Relaxed structures: Fm-3m BaO(100) on I4/mcm SrS2(112)

10 cells of BaO(100) on 3 of SrS2(112), with [01-3] along [1-10]; the film is strained by −0.9% and −1.1% in the plane and +0.9% along its normal. The learned potential PET-MAD placed the film on the substrate, for up to three pairs of terminations. DFT then relaxed up to 6 Å on each side of the interface, with the rest of the substrate held and the rest of the film rigid, and the same atoms of each slab alone.

The interface (70 Ba, 70 O, 84 S and 42 Sr atoms), relaxed in r2SCAN+rVV10:
266
Lattice="0 8.6307 0 -17.285 0 0 0 0 51.2" pbc="T T F"
S -12.641 6.473 6.676
S -6.879 6.473 6.676
S -1.118 6.473 6.676
S -13.584 1.102 7.4
S -7.822 1.102 7.4
S -2.06 1.102 7.4
S -13.579 3.219 7.399
S -7.817 3.219 7.399
S -2.055 3.219 7.399
Sr -16.5 4.351 7.493
Sr -10.738 4.351 7.493
Sr -4.976 4.351 7.493
Sr -16.504 8.599 7.495
Sr -10.742 8.599 7.495
Sr -4.98 8.599 7.495
S -14.245 6.478 8.041
S -8.483 6.478 8.041
S -2.721 6.478 8.041
S -16.026 2.158 9.572
S -10.265 2.158 9.572
S -4.503 2.158 9.572
Sr -13.9 0.006 10.256
Sr -8.138 0.006 10.256
Sr -2.377 0.006 10.256
Sr -13.903 4.313 10.255
Sr -8.141 4.313 10.255
Sr -2.379 4.313 10.255
S -16.773 5.419 10.279
S -11.011 5.419 10.279
S -5.25 5.419 10.279
S -16.768 7.526 10.279
S -11.007 7.526 10.279
S -5.245 7.526 10.279
S -11.835 2.159 10.985
S -6.074 2.159 10.985
S -0.312 2.159 10.985
S -13.476 6.473 12.433
S -7.715 6.473 12.433
S -1.953 6.473 12.433
Sr -17.145 0 13.13
Sr -11.383 0 13.13
Sr -5.621 0 13.13
S -14.264 1.106 13.13
S -8.502 1.106 13.13
S -2.74 1.106 13.13
S -14.264 3.209 13.13
S -8.502 3.209 13.13
S -2.74 3.209 13.13
Sr -17.145 4.315 13.13
Sr -11.383 4.315 13.13
Sr -5.621 4.315 13.13
S -15.051 6.473 13.826
S -9.29 6.473 13.826
S -3.528 6.473 13.826
S -16.709 2.158 15.293
S -10.947 2.158 15.293
S -5.185 2.158 15.293
Sr -14.615 0 15.989
Sr -8.854 0 15.989
Sr -3.092 0 15.989
Sr -14.615 4.315 15.989
Sr -8.854 4.315 15.989
Sr -3.092 4.315 15.989
S -11.734 5.422 15.989
S -5.973 5.422 15.989
S -0.211 5.422 15.989
S -11.734 7.524 15.989
S -5.973 7.524 15.989
S -0.211 7.524 15.989
S -12.522 2.158 16.686
S -6.76 2.158 16.686
S -0.998 2.158 16.686
S -14.179 6.473 18.152
S -8.417 6.473 18.152
S -2.656 6.473 18.152
Sr -12.086 0 18.849
Sr -6.324 0 18.849
Sr -0.562 0 18.849
S -14.966 1.106 18.849
S -9.205 1.106 18.849
S -3.443 1.106 18.849
S -14.966 3.209 18.849
S -9.205 3.209 18.849
S -3.443 3.209 18.849
Sr -12.086 4.315 18.849
Sr -6.324 4.315 18.849
Sr -0.562 4.315 18.849
S -15.754 6.473 19.545
S -9.992 6.473 19.545
S -4.231 6.473 19.545
S -11.629 2.119 21.027
S -5.9 2.174 21.029
S -0.107 2.174 20.981
Sr -3.786 0.007 21.694
Sr -15.291 4.322 21.674
Sr -3.783 4.36 21.693
S -12.454 5.357 21.733
S -6.683 5.429 21.669
S -0.905 5.461 21.685
S -12.439 7.468 21.658
S -6.666 7.542 21.732
S -0.923 7.575 21.703
Sr -15.344 8.622 21.721
Sr -9.515 8.603 21.741
Sr -9.598 4.285 21.762
S -13.213 2.083 22.423
S -7.468 2.163 22.449
S -1.705 2.234 22.352
S -9.127 6.403 23.903
S -14.912 6.484 23.928
S -3.296 6.524 23.944
S -4.245 1.164 24.401
S -15.794 3.223 24.41
Sr -6.929 4.34 24.42
Sr -12.693 8.472 24.402
S -4.104 3.267 24.524
Sr -1.179 4.379 24.475
Sr -1.283 0.319 24.639
S -15.578 1.129 24.584
S -9.952 1.024 24.651
S -9.856 3.142 24.746
Sr -7.028 0.017 24.764
Sr -12.958 4.112 24.75
S -5.014 6.484 25.148
S -16.637 6.551 25.135
S -10.835 6.352 25.151
O -1.507 1.262 26.838
O -13.463 3.788 27.071
O -6.98 0.156 27.18
Ba -4.24 0.871 27.536
Ba -16.601 2.519 27.459
Ba -3.09 4.675 27.576
Ba -9.734 7.987 27.631
Ba -14.641 6.217 27.655
Ba -11.041 4.382 27.794
O -0.56 4.851 27.794
O -12.33 7.314 27.837
Ba -13.12 1.154 27.933
Ba -7.862 2.66 27.852
Ba -0.782 7.626 27.929
O -5.435 3.58 28.028
O -8.561 5.285 28.036
Ba -6.259 6.242 27.979
O -15.585 0.122 28.146
O -3.396 7.127 28.141
O -10.492 1.826 28.161
Ba -0.154 5.155 30.428
O -14.786 6.058 30.401
Ba -12.193 7.044 30.515
Ba -15.651 0.079 30.637
Ba -6.999 0.138 30.649
O -4.392 0.976 30.578
O -13.08 1.053 30.579
Ba -1.828 1.829 30.612
O -7.868 2.639 30.562
O -16.532 2.702 30.599
Ba -5.269 3.537 30.588
O -2.719 4.339 30.591
O -11.391 4.486 30.562
Ba -8.753 5.301 30.632
O -6.179 6.238 30.612
O -9.562 7.867 30.563
O -0.956 7.907 30.578
Ba -10.46 1.825 30.659
Ba -13.943 3.595 30.651
Ba -3.532 7.017 30.657
O -15.657 0.111 33.383
O -7.014 0.111 33.383
Ba -13.064 0.974 33.383
Ba -4.422 0.974 33.383
O -10.471 1.837 33.383
O -1.829 1.837 33.383
Ba -16.521 2.7 33.383
Ba -7.879 2.7 33.383
O -13.928 3.563 33.383
O -5.286 3.563 33.383
Ba -11.336 4.426 33.383
Ba -2.693 4.426 33.383
O -8.743 5.289 33.383
O -0.1 5.289 33.383
Ba -14.793 6.152 33.383
Ba -6.15 6.152 33.383
O -12.2 7.015 33.383
O -3.557 7.015 33.383
Ba -9.607 7.878 33.383
Ba -0.965 7.878 33.383
Ba -15.657 0.111 36.167
Ba -7.014 0.111 36.167
O -13.064 0.974 36.167
O -4.422 0.974 36.167
Ba -10.471 1.837 36.167
Ba -1.829 1.837 36.167
O -16.521 2.7 36.167
O -7.879 2.7 36.167
Ba -13.928 3.563 36.167
Ba -5.286 3.563 36.167
O -11.336 4.426 36.167
O -2.693 4.426 36.167
Ba -8.743 5.289 36.167
Ba -0.1 5.289 36.167
O -14.793 6.152 36.167
O -6.15 6.152 36.167
Ba -12.2 7.015 36.167
Ba -3.557 7.015 36.167
O -9.607 7.878 36.167
O -0.965 7.878 36.167
O -15.657 0.111 38.951
O -7.014 0.111 38.951
Ba -13.064 0.974 38.951
Ba -4.422 0.974 38.951
O -10.471 1.837 38.951
O -1.829 1.837 38.951
Ba -16.521 2.7 38.951
Ba -7.879 2.7 38.951
O -13.928 3.563 38.951
O -5.286 3.563 38.951
Ba -11.336 4.426 38.951
Ba -2.693 4.426 38.951
O -8.743 5.289 38.951
O -0.1 5.289 38.951
Ba -14.793 6.152 38.951
Ba -6.15 6.152 38.951
O -12.2 7.015 38.951
O -3.557 7.015 38.951
Ba -9.607 7.878 38.951
Ba -0.965 7.878 38.951
Ba -15.655 0.115 41.748
Ba -7.012 0.115 41.748
Ba -10.469 1.841 41.748
Ba -1.827 1.841 41.748
Ba -13.926 3.567 41.748
Ba -5.284 3.567 41.748
Ba -8.741 5.293 41.748
Ba -0.098 5.293 41.748
Ba -12.198 7.019 41.748
Ba -3.555 7.019 41.748
O -13.07 0.974 41.807
O -4.427 0.974 41.807
O -16.527 2.7 41.807
O -7.884 2.7 41.807
O -11.341 4.426 41.807
O -2.699 4.426 41.807
O -14.798 6.153 41.807
O -6.156 6.153 41.807
O -9.613 7.879 41.807
O -0.97 7.879 41.807
O -15.655 0.1 44.353
O -7.013 0.1 44.353
O -10.47 1.826 44.353
O -1.827 1.826 44.353
O -13.927 3.552 44.353
O -5.284 3.552 44.353
O -8.741 5.279 44.353
O -0.099 5.279 44.353
O -12.198 7.005 44.353
O -3.556 7.005 44.353
Ba -13.064 0.973 44.503
Ba -4.422 0.973 44.503
Ba -16.521 2.699 44.503
Ba -7.879 2.699 44.503
Ba -11.336 4.425 44.503
Ba -2.693 4.425 44.503
Ba -14.793 6.152 44.503
Ba -6.15 6.152 44.503
Ba -9.607 7.878 44.503
Ba -0.965 7.878 44.503

The strained slab of Fm-3m BaO(100) alone (70 Ba and 70 O atoms), relaxed in r2SCAN+rVV10:
140
Lattice="0 8.6307 0 -17.285 0 0 0 0 30.24" pbc="T T F"
Ba -13.062 0.978 6.797
Ba -4.42 0.98 6.797
Ba -16.518 2.704 6.797
Ba -7.877 2.705 6.797
Ba -11.334 4.431 6.797
Ba -2.69 4.431 6.796
Ba -14.791 6.157 6.798
Ba -6.147 6.158 6.797
Ba -9.604 7.883 6.797
Ba -0.964 7.883 6.797
O -15.65 0.11 6.942
O -7.009 0.108 6.942
O -10.464 1.835 6.942
O -1.824 1.835 6.942
O -13.923 3.561 6.942
O -5.279 3.56 6.942
O -8.736 5.287 6.942
O -0.095 5.288 6.942
O -12.195 7.013 6.942
O -3.55 7.013 6.942
Ba -15.655 0.115 9.547
Ba -7.011 0.116 9.546
O -13.061 0.978 9.461
O -4.419 0.978 9.46
Ba -10.469 1.842 9.547
Ba -1.827 1.841 9.547
O -16.518 2.704 9.46
O -7.876 2.704 9.46
Ba -13.925 3.567 9.547
Ba -5.283 3.568 9.546
O -11.333 4.43 9.46
O -2.69 4.43 9.461
Ba -8.74 5.294 9.547
Ba -0.098 5.293 9.547
O -14.79 6.156 9.46
O -6.147 6.157 9.46
Ba -12.197 7.02 9.547
Ba -3.555 7.02 9.546
O -9.604 7.882 9.46
O -0.962 7.882 9.46
O -15.653 0.116 12.343
O -7.011 0.116 12.343
Ba -13.06 0.979 12.343
Ba -4.418 0.979 12.343
O -10.467 1.842 12.343
O -1.825 1.842 12.343
Ba -16.517 2.705 12.343
Ba -7.875 2.705 12.343
O -13.925 3.568 12.343
O -5.282 3.568 12.343
Ba -11.332 4.431 12.343
Ba -2.689 4.431 12.343
O -8.739 5.295 12.343
O -0.097 5.295 12.343
Ba -14.789 6.158 12.343
Ba -6.146 6.158 12.343
O -12.196 7.021 12.343
O -3.554 7.021 12.343
Ba -9.603 7.884 12.343
Ba -0.961 7.884 12.343
Ba -15.653 0.116 15.126
Ba -7.011 0.116 15.126
O -13.06 0.979 15.126
O -4.418 0.979 15.126
Ba -10.467 1.842 15.126
Ba -1.825 1.842 15.126
O -16.517 2.705 15.126
O -7.875 2.705 15.126
Ba -13.925 3.568 15.126
Ba -5.282 3.568 15.126
O -11.332 4.431 15.126
O -2.689 4.431 15.126
Ba -8.739 5.295 15.126
Ba -0.097 5.295 15.126
O -14.789 6.158 15.126
O -6.146 6.158 15.126
Ba -12.196 7.021 15.126
Ba -3.554 7.021 15.126
O -9.603 7.884 15.126
O -0.961 7.884 15.126
O -15.653 0.116 17.91
O -7.011 0.116 17.91
Ba -13.06 0.979 17.91
Ba -4.418 0.979 17.91
O -10.467 1.842 17.91
O -1.825 1.842 17.91
Ba -16.517 2.705 17.91
Ba -7.875 2.705 17.91
O -13.925 3.568 17.91
O -5.282 3.568 17.91
Ba -11.332 4.431 17.91
Ba -2.689 4.431 17.91
O -8.739 5.295 17.91
O -0.097 5.295 17.91
Ba -14.789 6.158 17.91
Ba -6.146 6.158 17.91
O -12.196 7.021 17.91
O -3.554 7.021 17.91
Ba -9.603 7.884 17.91
Ba -0.961 7.884 17.91
Ba -15.651 0.12 20.707
Ba -7.008 0.12 20.707
Ba -10.465 1.846 20.707
Ba -1.823 1.846 20.707
Ba -13.922 3.572 20.707
Ba -5.28 3.572 20.707
Ba -8.737 5.298 20.707
Ba -0.094 5.298 20.707
Ba -12.194 7.025 20.707
Ba -3.551 7.025 20.707
O -13.066 0.98 20.767
O -4.423 0.98 20.767
O -16.523 2.706 20.767
O -7.88 2.706 20.767
O -11.338 4.432 20.767
O -2.695 4.432 20.767
O -14.794 6.158 20.767
O -6.152 6.158 20.767
O -9.609 7.884 20.767
O -0.967 7.884 20.767
O -15.651 0.105 23.312
O -7.009 0.105 23.312
O -10.466 1.832 23.312
O -1.823 1.832 23.312
O -13.923 3.558 23.312
O -5.28 3.558 23.312
O -8.737 5.284 23.312
O -0.095 5.284 23.312
O -12.194 7.01 23.312
O -3.552 7.01 23.312
Ba -13.06 0.979 23.462
Ba -4.418 0.979 23.462
Ba -16.517 2.705 23.462
Ba -7.875 2.705 23.462
Ba -11.332 4.431 23.462
Ba -2.689 4.431 23.462
Ba -14.789 6.157 23.462
Ba -6.146 6.157 23.462
Ba -9.603 7.883 23.462
Ba -0.961 7.883 23.462
